Relaxed surfaces of WCoBe (Imma)

Miller indices refer to the conventional cell with roughly a = 4.5 Å, b = 4.6 Å, c = 6.4 Å. A slab's termination, or an adsorbate's site, needn't be the most stable one. Unless it was free, the lattice is the bulk crystal's, which may come from another functional.

A (011) slab (6 Be, 6 Co and 6 W atoms, net moment 10.5 μB), relaxed in r2SCAN with the first 6 atoms held:
18
Lattice="4.569 0 0 2.2845 3.9598 0 0 0 24.5575" pbc="T T F"
W 4.569 2.608 11.102
Co 2.285 1.318 11.589
W 4.569 0.028 12.077
Co 2.285 0 13.455
Be 1.142 1.98 13.455
Be 3.427 1.98 13.455
W 2.285 1.295 7.549
Co 4.569 0.04 7.725
W 4.569 2.653 8.395
Be 1.135 0.633 9.696
Be 3.434 0.633 9.696
Co 2.285 2.625 9.709
W 2.285 3.922 14.831
Co 4.569 2.623 15.321
W 2.285 1.331 15.826
Be 3.409 3.321 17.044
Be 5.729 3.321 17.044
Co 4.569 1.298 17.121

A (101) slab (6 Be, 6 Co and 6 W atoms, net moment 10.3 μB), relaxed in r2SCAN with the first 6 atoms held:
18
Lattice="4.5715 0 0 -2.2879 3.9578 0 0 0 24.5155" pbc="T T F"
W 1.171 0.643 11.102
Be 1.144 3.296 11.548
W 3.406 1.992 11.993
Co 1.147 1.976 13.414
Co -2.283 3.955 13.414
Be 0.003 3.955 13.414
W 1.139 3.299 7.55
Be 3.366 2.014 7.715
W 1.105 0.681 8.298
Co 3.433 0.669 9.671
Co -0.007 2.63 9.671
Be 2.286 2.637 9.681
W -1.114 1.961 14.822
Be 1.159 0.65 15.262
W 1.125 3.307 15.751
Be 0.018 1.309 17.016
Co 2.306 1.321 17.09
Co -1.135 3.279 17.09

A (001) slab (16 Be, 16 Co and 16 W atoms, net moment 22.5 μB), relaxed in r2SCAN:
48
Lattice="4.569 0 0 0 9.1387 0 0 0 27.6768" pbc="T T F"
Be 1.197 1.142 7.555
Be 3.372 1.142 7.555
W 2.285 3.31 8.406
W 2.285 8.114 8.406
Co 0 2.319 8.91
Co 0 4.598 8.946
Co 0 6.826 8.946
Co 0 9.104 8.91
W 2.285 5.712 9.734
W 2.285 1.142 9.868
Be 1.13 3.413 10.599
Be 3.439 3.413 10.599
Be 1.13 8.01 10.599
Be 3.439 8.01 10.599
W 0 5.712 11.433
W 0 1.142 11.454
Co 2.285 4.568 12.203
Co 2.285 6.856 12.203
Co 2.285 2.297 12.26
Co 2.285 9.126 12.26
W 0 3.434 12.991
W 0 7.99 12.991
Be 1.149 5.712 13.82
Be 3.42 5.712 13.82
Be 1.136 1.142 13.857
Be 3.433 1.142 13.857
W 2.285 3.42 14.686
W 2.285 8.003 14.686
Co 0 4.557 15.417
Co 0 6.866 15.417
Co 0 2.286 15.473
Co 0 9.137 15.473
W 2.285 1.142 16.243
W 2.285 5.712 16.223
Be 1.154 3.441 17.078
Be 3.415 3.441 17.078
Be 1.154 7.982 17.078
Be 3.415 7.982 17.078
W 0 5.712 17.809
W 0 1.142 17.943
Co 2.285 0.028 18.73
Co 2.285 2.256 18.73
Co 2.285 4.535 18.767
Co 2.285 6.889 18.767
W 0 3.544 19.27
W 0 7.879 19.27
Be 1.088 5.712 20.122
Be 3.481 5.712 20.122

A (013) slab (24 Be, 24 Co and 24 W atoms, net moment 36 μB), relaxed in r2SCAN:
72
Lattice="7.9156 0 0 -2.6373 8.7492 0 0 0 26.4397" pbc="T T F"
Co 0.651 0.188 7.452
W 4.637 1.388 8.333
W 3.31 5.778 8.336
Co 3.947 8.349 8.309
Be 1.965 1.786 8.402
Co 5.45 4.033 8.364
Be -0.03 8.349 8.405
Be 1.269 3.969 8.455
Be 0.596 6.125 8.459
W 7.217 2.079 8.7
W 5.845 6.631 8.695
Co 3.337 3.39 9.143
Co 1.945 7.746 9.21
W -0.664 4.568 10.039
W 0.656 0.202 10.097
Be 5.914 0.572 10.312
Co 1.365 2.791 10.308
Be 5.258 2.787 10.287
Be 4.6 4.954 10.288
Co 0.017 7.169 10.318
Be 3.922 7.168 10.31
W 3.306 1.004 10.525
W 1.985 5.363 10.504
Co 7.251 2.194 11.276
Co 5.929 6.55 11.275
W 3.305 3.385 12.025
W 1.984 7.754 12.029
Be 1.311 1.597 12.237
Be 0.653 3.766 12.228
Be -0.013 5.965 12.232
Be -0.666 8.148 12.24
Co 5.289 1.6 12.26
Co 3.969 5.963 12.255
W 5.936 4.175 12.458
W 4.61 8.547 12.464
Co 3.303 0.997 13.229
Co 1.977 5.367 13.21
W -0.655 2.189 13.981
W -1.967 6.566 13.976
Co 1.312 0.401 14.185
Be 5.294 0.399 14.207
Be 4.628 2.598 14.212
Co -0.008 4.764 14.18
Be 3.97 4.767 14.203
Be 3.309 6.965 14.199
W 1.976 2.979 14.414
W 0.66 7.359 14.411
Co 5.945 4.17 15.164
Co 4.63 8.563 15.164
W 3.296 1 15.936
W 1.975 5.36 15.914
Co 3.915 3.573 16.132
Be -0.633 5.792 16.128
Be -1.278 7.945 16.13
Co 2.627 7.944 16.122
Be 0.681 1.41 16.151
Be 0.023 3.577 16.152
W 4.624 6.162 16.343
W 5.945 1.796 16.4
Co 0.698 7.367 17.23
Co 1.944 2.974 17.296
W 5.979 4.285 17.739
W 4.714 8.482 17.745
Be 4.685 0.239 17.981
Be 4.012 2.395 17.985
Be 3.315 4.578 18.037
Be 2.673 6.764 18.034
W 1.971 0.586 18.103
Co -0.169 2.33 18.076
W 0.644 4.976 18.107
Co -1.304 6.764 18.131
Co 4.63 6.176 18.988

A (211) slab (24 Be, 24 Co and 24 W atoms, net moment 38.2 μB), relaxed in r2SCAN:
72
Lattice="4.5715 0 0 -0.0136 15.1609 0 0 0 26.4307" pbc="T T F"
Co 1.079 0.27 7.447
Co 2.234 2.011 8.325
W 1.161 4.46 8.332
W 3.382 12.042 8.349
Be 4.525 2.052 8.366
Be 3.383 5.941 8.42
Co 4.539 9.49 8.371
Be 2.273 9.6 8.447
Be 1.083 13.415 8.396
W 3.436 14.758 8.654
W 1.2 7.194 8.764
Co 3.435 3.8 9.153
Co 1.08 11.335 9.169
W 1.112 0.345 10.025
W 3.418 7.948 10.016
Be 3.409 1.766 10.279
Co 0.003 5.502 10.294
Be 2.319 5.484 10.331
Be 1.142 9.348 10.322
Be 0.002 13.064 10.326
Co 2.258 13.073 10.307
W 1.169 3.089 10.548
W 3.427 10.683 10.562
Co 1.145 7.242 11.284
Co 3.409 14.818 11.259
W 3.415 3.812 11.967
W 1.111 11.389 11.993
Co -0.001 1.369 12.226
Be 2.286 1.38 12.226
Be 1.151 5.165 12.241
Be -0.006 8.965 12.254
Co 2.279 8.95 12.253
Be 3.422 12.75 12.254
W 3.458 6.53 12.488
W 1.156 14.103 12.501
Co 1.144 3.096 13.206
Co 3.419 10.684 13.225
W 1.105 7.25 13.942
W 3.393 14.838 13.93
Be 1.141 1.03 14.177
Be -0.002 4.815 14.177
Co 2.284 4.83 14.178
Be 3.412 8.615 14.189
Co -0.007 12.411 14.204
Be 2.277 12.399 14.205
W 3.452 2.391 14.438
W 1.148 9.968 14.464
Co 3.417 6.538 15.147
Co 1.14 14.123 15.172
W 1.136 3.097 15.869
W 3.394 10.69 15.883
Co 2.305 0.707 16.124
Be 4.561 0.716 16.104
Be 3.421 4.432 16.109
Be 2.244 8.296 16.1
Co 4.56 8.278 16.136
Be 1.154 12.013 16.152
W 1.145 5.832 16.415
W 3.45 13.435 16.406
Co 3.483 2.444 17.262
Co 1.128 9.98 17.278
W 3.363 6.585 17.667
W 1.113 14.182 17.777
Be 3.48 0.365 18.035
Be 2.29 4.18 17.984
Be 1.18 7.839 18.011
W 1.18 1.738 18.082
Co 0.024 4.29 18.06
W 3.402 9.319 18.098
Be 0.038 11.728 18.065
Co 2.329 11.769 18.106
Co 3.483 13.51 18.984

A (110) slab (8 Be, 8 Co and 8 W atoms, net moment 12.9 μB), relaxed in r2SCAN with the first 9 atoms held:
24
Lattice="4.5715 0 0 -0.0047 4.5715 0 0 0 26.8559" pbc="T T F"
Co 0 0 11.409
Be 2.286 0 11.409
W 3.401 2.311 12.216
Co 1.142 1.143 13.024
Be 1.14 3.429 13.024
W 3.45 4.546 13.832
Be -0.002 2.286 14.64
Co 2.284 2.286 14.64
W 1.118 0.026 15.447
W 3.395 4.561 7.642
Co 2.285 2.238 8.036
Be 0.032 2.257 8.205
W 1.117 0.044 8.997
Be 3.428 1.167 9.818
Co 3.409 3.425 9.776
W 1.177 2.286 10.603
Be 3.449 1.126 16.251
Co 3.453 3.437 16.266
W 1.194 2.274 17.039
Be 2.273 0.01 17.804
Co 4.549 0.077 18.008
W 3.421 2.305 18.551
Be 1.133 3.374 19.308
Co 1.285 1.196 19.505

A (112) slab (10 Be, 10 Co and 10 W atoms, net moment 16.8 μB), relaxed in r2SCAN with the first 12 atoms held:
30
Lattice="4.5715 0 0 -0.0003 6.4618 0 0 0 25.0514" pbc="T T F"
Co 2.288 0 10.824
Be 0.002 3.231 10.824
W 2.312 2.423 11.942
W 4.547 0.808 11.992
Be 1.144 4.846 11.967
Co 3.43 4.846 11.967
Be 2.286 0 13.11
Co 0 3.231 13.11
W 0.024 5.654 14.227
Co 1.142 1.615 14.253
Be 3.427 1.615 14.253
W 2.259 4.039 14.278
Co 3.404 4.922 7.407
Be 1.158 4.831 7.469
W 4.516 0.814 7.598
W 2.347 2.475 7.569
Be 2.269 0.066 8.488
Co 4.562 3.23 8.451
W 0.011 5.675 9.64
Co 1.149 1.62 9.709
Be 3.437 1.631 9.71
W 2.267 4.023 9.69
Be 4.551 3.256 15.415
Co 2.306 6.409 15.398
W 4.533 0.803 16.439
W 2.288 2.438 16.435
Be 1.124 4.865 16.566
Co 3.424 4.818 16.707
Be 2.286 0.233 17.553
Co 0.033 2.96 17.677

A (121) slab (24 Be, 24 Co and 24 W atoms, net moment 40 μB), relaxed in r2SCAN:
72
Lattice="4.5715 0 0 0.0143 15.1603 0 0 0 26.4311" pbc="T T F"
Be 0.046 0.627 7.594
Co 1.109 2.412 8.294
W 0.035 4.837 8.307
Co 2.214 6.257 8.269
Co 3.416 9.929 8.294
W 2.315 12.425 8.288
Co 4.496 13.737 8.258
Be 3.444 2.369 8.381
Be 1.193 9.95 8.432
W 0.031 7.553 8.733
W 2.317 15.156 8.667
Be 2.292 4.143 9.322
Be 4.581 11.721 9.325
W 4.548 0.664 10.068
W 2.267 8.227 10.069
Co 2.27 2.076 10.267
Be 1.171 5.852 10.324
Co 3.426 5.859 10.266
Co 4.561 9.66 10.257
Be 3.46 13.435 10.315
Co 1.15 13.452 10.254
W 0.031 3.492 10.516
W 2.325 11.07 10.504
Be 0.011 7.573 11.272
Be 2.303 15.155 11.267
W 2.277 4.108 12.024
W 4.568 11.693 12.015
Be 1.144 1.723 12.231
Co 3.427 1.717 12.242
Co 1.149 9.303 12.232
Be 3.438 9.307 12.227
Co 2.282 13.089 12.246
Co 4.563 5.507 12.254
W 2.315 6.91 12.495
W 0.037 14.492 12.485
Be 4.574 3.444 13.219
Be 2.295 11.025 13.213
W 4.554 7.559 13.936
W 2.275 15.138 13.946
Co 0.015 1.38 14.185
Co 1.149 5.167 14.199
Be 3.431 5.163 14.204
Co 2.307 8.963 14.178
Be 1.154 12.747 14.2
Co 3.442 12.752 14.189
W 2.301 2.777 14.416
W 0.021 10.362 14.407
Be 2.286 6.896 15.159
Be 4.581 14.475 15.164
W 4.544 3.4 15.927
W 2.267 10.977 15.915
Be 3.409 1.035 16.116
Be 1.127 8.617 16.108
Co 1.148 1.018 16.177
Co 2.308 4.81 16.174
Co 3.444 8.611 16.165
Co 0.027 12.393 16.164
W 0.031 6.243 16.363
W 2.321 13.806 16.363
Be 2.289 2.749 17.107
Be 4.577 10.326 17.109
W 2.267 6.916 17.698
W 4.566 14.474 17.764
Be 1.105 4.52 17.999
W 4.554 2.045 18.143
Co 3.453 4.541 18.137
W 2.263 9.633 18.124
Co 1.189 12.058 18.137
Be 3.426 12.1 18.05
Co 2.373 0.733 18.173
Co 0.084 8.212 18.162
Be 2.252 13.842 18.837

A (010) slab (10 Be, 10 Co and 10 W atoms, net moment 16.9 μB), relaxed in r2SCAN:
30
Lattice="4.569 0 0 0 6.4684 0 0 0 26.1634" pbc="T T F"
Co 0 2.998 7.4
Be 1.139 4.86 8.6
Be 3.43 4.86 8.6
W 0 0.808 8.679
W 2.285 2.46 8.685
Co 2.285 0.049 9.488
Co 0 3.258 9.636
Be 1.146 1.622 10.813
Be 3.423 1.622 10.813
W 2.285 4.026 10.814
W 0 5.728 10.814
Co 2.285 0.002 11.914
Co 0 3.258 11.936
W 0 0.789 13.082
W 2.285 2.454 13.082
Be 1.139 4.875 13.082
Be 3.43 4.875 13.082
Co 2.285 0.002 14.25
Co 0 3.258 14.227
Be 1.146 1.622 15.35
Be 3.423 1.622 15.35
W 2.285 4.026 15.349
W 0 5.728 15.349
Co 0 3.258 16.528
Co 2.285 0.049 16.675
W 0 0.808 17.485
W 2.285 2.46 17.479
Be 1.139 4.86 17.563
Be 3.43 4.86 17.563
Co 0 2.998 18.763

A (100) slab (10 Be, 10 Co and 10 W atoms, net moment 16 μB), relaxed in r2SCAN with the first 12 atoms held:
30
Lattice="4.5693 0 0 0 6.4684 0 0 0 25.0203" pbc="T T F"
Be 1.142 1.617 10.797
Be 3.427 4.851 10.797
W 3.427 0.773 11.939
Co 0 3.234 11.939
Co 2.285 3.234 11.939
W 1.142 5.696 11.939
Be 1.142 1.617 13.081
Be 3.427 4.851 13.081
Co 0 0 14.224
Co 2.285 0 14.224
W 3.427 2.462 14.224
W 1.142 4.007 14.224
Co 0 3.234 7.34
Co 2.285 3.234 7.34
W 3.427 0.788 7.522
W 1.142 5.681 7.522
Be 1.142 1.599 8.479
Be 3.427 4.869 8.479
W 3.427 2.453 9.635
W 1.142 4.015 9.635
Co 0 0 9.676
Co 2.285 0 9.676
Be 1.142 1.658 15.324
Be 3.427 4.81 15.324
W 3.427 0.8 16.418
W 1.142 5.668 16.418
Co 0 3.234 16.575
Co 2.285 3.234 16.575
Be 1.142 1.461 17.435
Be 3.427 5.008 17.435

A (123) slab (16 Be, 16 Co and 16 W atoms, net moment 27.6 μB), relaxed in r2SCAN with the first 18 atoms held:
48
Lattice="4.5715 0 0 2.283 9.9585 0 0 0 26.074" pbc="T T F"
Be 1.144 4.455 11.288
Co 3.43 4.455 11.288
Co 4.571 9.434 11.288
W 2.312 2.09 11.82
Be 2.285 6.289 12.03
W 4.547 0.53 12.24
Co 4.571 3.145 12.771
Be 3.427 8.124 12.771
Co 5.713 8.124 12.771
W 4.596 5.76 13.303
Be 2.286 0 13.513
W 2.259 4.199 13.723
Co 1.142 1.835 14.254
Be 3.427 1.835 14.254
Co 2.283 6.814 14.254
W 2.307 9.429 14.786
Be 4.569 3.669 14.996
W 4.542 7.868 15.206
W 2.351 1.045 7.609
Be 2.27 5.108 7.776
W 2.227 9.503 7.979
Co 4.569 2.228 8.183
Co 5.719 7.094 8.241
Be 3.458 7.026 8.33
W 4.592 4.736 8.951
Be 4.576 8.917 9.022
W 2.277 3.113 9.277
Co 1.148 0.791 9.802
Be 3.45 0.808 9.828
Co 2.257 5.803 9.811
W 2.304 8.394 10.332
Be 4.6 2.624 10.517
W 4.548 6.812 10.733
Co 2.312 0.495 15.745
Co 3.419 5.495 15.719
Be 5.695 5.505 15.721
W 2.302 3.139 16.257
Be 2.283 7.366 16.448
W 4.551 1.57 16.686
Be 3.424 9.175 17.2
Co 4.584 4.237 17.307
Co 5.732 9.159 17.357
W 4.589 6.835 17.625
Be 2.29 1.104 17.859
W 2.276 5.272 18.01
Be 3.371 2.931 18.529
Co 1.153 2.888 18.634
Co 2.362 7.61 18.702

A (103) slab (24 Be, 24 Co and 24 W atoms, net moment 35.8 μB), relaxed in r2SCAN:
72
Lattice="4.5693 0 0 0 15.1567 0 0 0 26.4395" pbc="T T F"
Be 3.427 14.147 7.577
W 3.427 10.023 8.337
Co 0.011 12.42 8.338
Co 2.274 12.42 8.338
Be 3.427 1.016 8.366
W 1.142 2.425 8.361
Co 0.001 4.879 8.361
Co 2.284 4.879 8.361
Be 1.142 8.572 8.373
W 1.142 14.829 8.646
W 3.427 7.269 8.724
Be 3.427 3.092 9.315
Be 1.142 10.658 9.296
W 1.142 6.566 10.009
W 3.427 14.136 10.013
Co 2.298 1.392 10.289
Co 4.556 1.392 10.289
Be 3.427 5.167 10.292
Co 0.011 8.958 10.292
Co 2.274 8.958 10.292
Be 1.142 12.749 10.283
W 1.142 3.779 10.58
W 3.427 11.354 10.573
Be 1.142 14.85 11.241
Be 3.427 7.258 11.273
W 3.427 3.124 11.997
W 1.142 10.696 11.983
Be 1.142 1.728 12.216
Be 3.427 9.305 12.213
Co 0.003 13.105 12.246
Co 2.282 13.105 12.246
Co 2.289 5.524 12.252
Co 4.565 5.524 12.252
W 3.427 0.334 12.519
W 1.142 7.913 12.52
Be 1.142 3.79 13.219
Be 3.427 11.367 13.22
W 3.427 7.243 13.92
W 1.142 14.823 13.921
Co 2.288 2.051 14.194
Co 4.566 2.051 14.194
Be 1.142 5.852 14.227
Co 0.004 9.632 14.188
Co 2.281 9.632 14.188
Be 3.427 13.429 14.223
W 1.142 12.033 14.443
W 3.427 4.46 14.457
Be 3.427 0.307 15.198
Be 1.142 7.899 15.166
W 1.142 3.803 15.866
W 3.427 11.378 15.86
Co 2.295 6.199 16.148
Co 4.559 6.199 16.148
Be 1.142 9.99 16.148
Be 3.427 2.407 16.157
Co 0.014 13.764 16.15
Co 2.271 13.764 16.15
W 1.142 1.021 16.426
W 3.427 8.591 16.431
Be 3.427 4.499 17.143
Be 1.142 12.065 17.125
W 1.142 7.888 17.715
W 3.427 0.327 17.794
Co 2.295 2.737 18.101
Co 4.559 2.737 18.101
W 1.142 5.133 18.103
Be 3.427 6.585 18.066
Co 2.285 10.277 18.079
Co 4.569 10.277 18.079
W 3.427 12.732 18.078
Be 1.142 14.14 18.073
Be 1.142 1.009 18.863
